Relaxed structures: Pm-3m ThTe(100) on R-3m KNdS2(10-14)

5 cells of ThTe(100) on 2 of KNdS2(10-14), with [02-1] along [1-210]; the film is strained by +1.4% and −3.1% in the plane and +1.1% along its normal. The learned potential PET-MAD placed the film on the substrate, for up to three pairs of terminations. DFT then relaxed up to 6 Å on each side of the interface, with the rest of the substrate held and the rest of the film rigid, and the same atoms of each slab alone.

The strained slab of Pm-3m ThTe(100) alone (15 Te and 15 Th atoms), relaxed in r2SCAN+rVV10:
30
Lattice="8.3442 0 0 0 8.7373 0 0 0 23.04" pbc="T T F"
Th 7.162 0.474 6.774
Th 2.155 2.221 6.774
Th 5.493 3.968 6.774
Th 0.486 5.715 6.774
Th 3.824 7.463 6.774
Te 4.659 1.347 8.583
Te 7.996 3.095 8.583
Te 2.99 4.842 8.583
Te 6.327 6.59 8.583
Te 1.321 8.337 8.583
Th 7.163 0.472 10.504
Th 2.156 2.22 10.504
Th 5.494 3.967 10.504
Th 0.487 5.715 10.504
Th 3.825 7.463 10.504
Te 4.659 1.347 12.431
Te 7.997 3.094 12.431
Te 2.99 4.842 12.431
Te 6.328 6.589 12.431
Te 1.321 8.337 12.431
Th 7.156 0.462 14.491
Th 2.15 2.209 14.491
Th 5.487 3.957 14.491
Th 0.481 5.704 14.491
Th 3.818 7.452 14.491
Te 4.652 1.339 16.231
Te 7.989 3.087 16.231
Te 2.983 4.834 16.231
Te 6.321 6.581 16.231
Te 1.314 8.329 16.231

The interface (12 K, 12 Nd, 24 S, 15 Te and 15 Th atoms), relaxed in r2SCAN+rVV10:
78
Lattice="8.3442 0 0 0 8.7373 0 0 0 43.2" pbc="T T F"
S 0.002 1.05 7.539
S 4.174 1.05 7.539
K 2.09 7.376 7.597
K 6.262 7.376 7.597
Nd 2.086 2.894 7.797
Nd 6.258 2.894 7.797
S 0.001 4.919 7.837
S 4.173 4.919 7.837
S 2.085 3.065 10.607
S 6.257 3.065 10.607
K -0.001 0.676 10.721
K 4.172 0.676 10.721
Nd 4.17 5.086 10.707
Nd 8.342 5.086 10.707
S 2.082 7.044 10.866
S 6.254 7.044 10.866
S 0 5.183 13.641
S 4.172 5.183 13.641
K 2.086 2.761 13.798
K 6.258 2.761 13.798
Nd 2.086 7.129 13.798
Nd 6.258 7.129 13.798
S 0 0.339 13.955
S 4.172 0.339 13.955
S 2.086 7.175 16.656
S 6.258 7.175 16.656
Nd 0 0.384 16.813
Nd 4.172 0.384 16.813
K 0 4.753 16.813
K 4.172 4.753 16.813
S 2.086 2.331 16.97
S 6.258 2.331 16.97
S 0.003 0.45 19.687
S 4.171 0.451 19.692
Nd 6.259 2.373 19.849
K 2.091 6.79 19.82
Nd 2.087 2.374 19.853
S 8.343 4.353 19.939
K 6.254 6.796 19.857
S 4.175 4.354 19.978
S 2.088 2.542 22.697
S 6.279 2.514 22.673
Nd 4.169 4.494 22.735
Nd 8.341 4.511 22.703
S 2.068 6.358 22.927
K 0.006 0.077 22.956
K 4.171 0.081 23.045
S 6.241 6.325 23.028
Te 1.737 1.109 26.227
Te 5.056 2.876 26.213
Te 0.075 4.608 26.209
Te 3.415 6.365 26.241
Te 6.74 8.122 26.229
Th 4.238 0.245 27.949
Th 7.574 1.994 27.938
Th 2.575 3.743 27.948
Th 5.906 5.49 27.932
Th 0.903 7.239 27.938
Te 1.734 1.122 30.005
Te 5.076 2.872 30.004
Te 0.066 4.617 30.002
Te 3.405 6.362 30.011
Te 6.743 8.11 30.008
Th 4.239 0.249 31.93
Th 7.576 1.996 31.93
Th 2.57 3.744 31.93
Th 5.908 5.491 31.93
Th 0.901 7.239 31.93
Te 1.738 1.121 33.847
Te 5.076 2.869 33.847
Te 0.069 4.616 33.847
Te 3.407 6.364 33.847
Te 6.745 8.111 33.847
Th 4.237 0.245 35.621
Th 7.574 1.992 35.621
Th 2.568 3.74 35.621
Th 5.905 5.487 35.621
Th 0.899 7.235 35.621

The strained slab of Pm-3m ThTe(100) alone (15 Te and 15 Th atoms), relaxed in r2SCAN+rVV10:
30
Lattice="8.3442 0 0 0 8.7373 0 0 0 23.04" pbc="T T F"
Te 1.739 1.125 6.824
Te 5.076 2.874 6.825
Te 0.07 4.62 6.825
Te 3.408 6.368 6.825
Te 6.745 8.116 6.825
Th 4.242 0.254 8.534
Th 7.58 2 8.533
Th 2.573 3.748 8.533
Th 5.912 5.495 8.533
Th 0.905 7.243 8.533
Te 1.741 1.131 10.609
Te 5.079 2.878 10.609
Te 0.072 4.626 10.609
Te 3.409 6.373 10.609
Te 6.748 8.12 10.609
Th 4.245 0.259 12.537
Th 7.583 2.006 12.537
Th 2.577 3.754 12.537
Th 5.914 5.502 12.537
Th 0.908 7.249 12.537
Te 1.745 1.131 14.454
Te 5.083 2.879 14.454
Te 0.076 4.627 14.454
Te 3.414 6.374 14.454
Te 6.751 8.121 14.454
Th 4.243 0.255 16.228
Th 7.581 2.003 16.228
Th 2.574 3.75 16.228
Th 5.912 5.498 16.228
Th 0.906 7.245 16.228
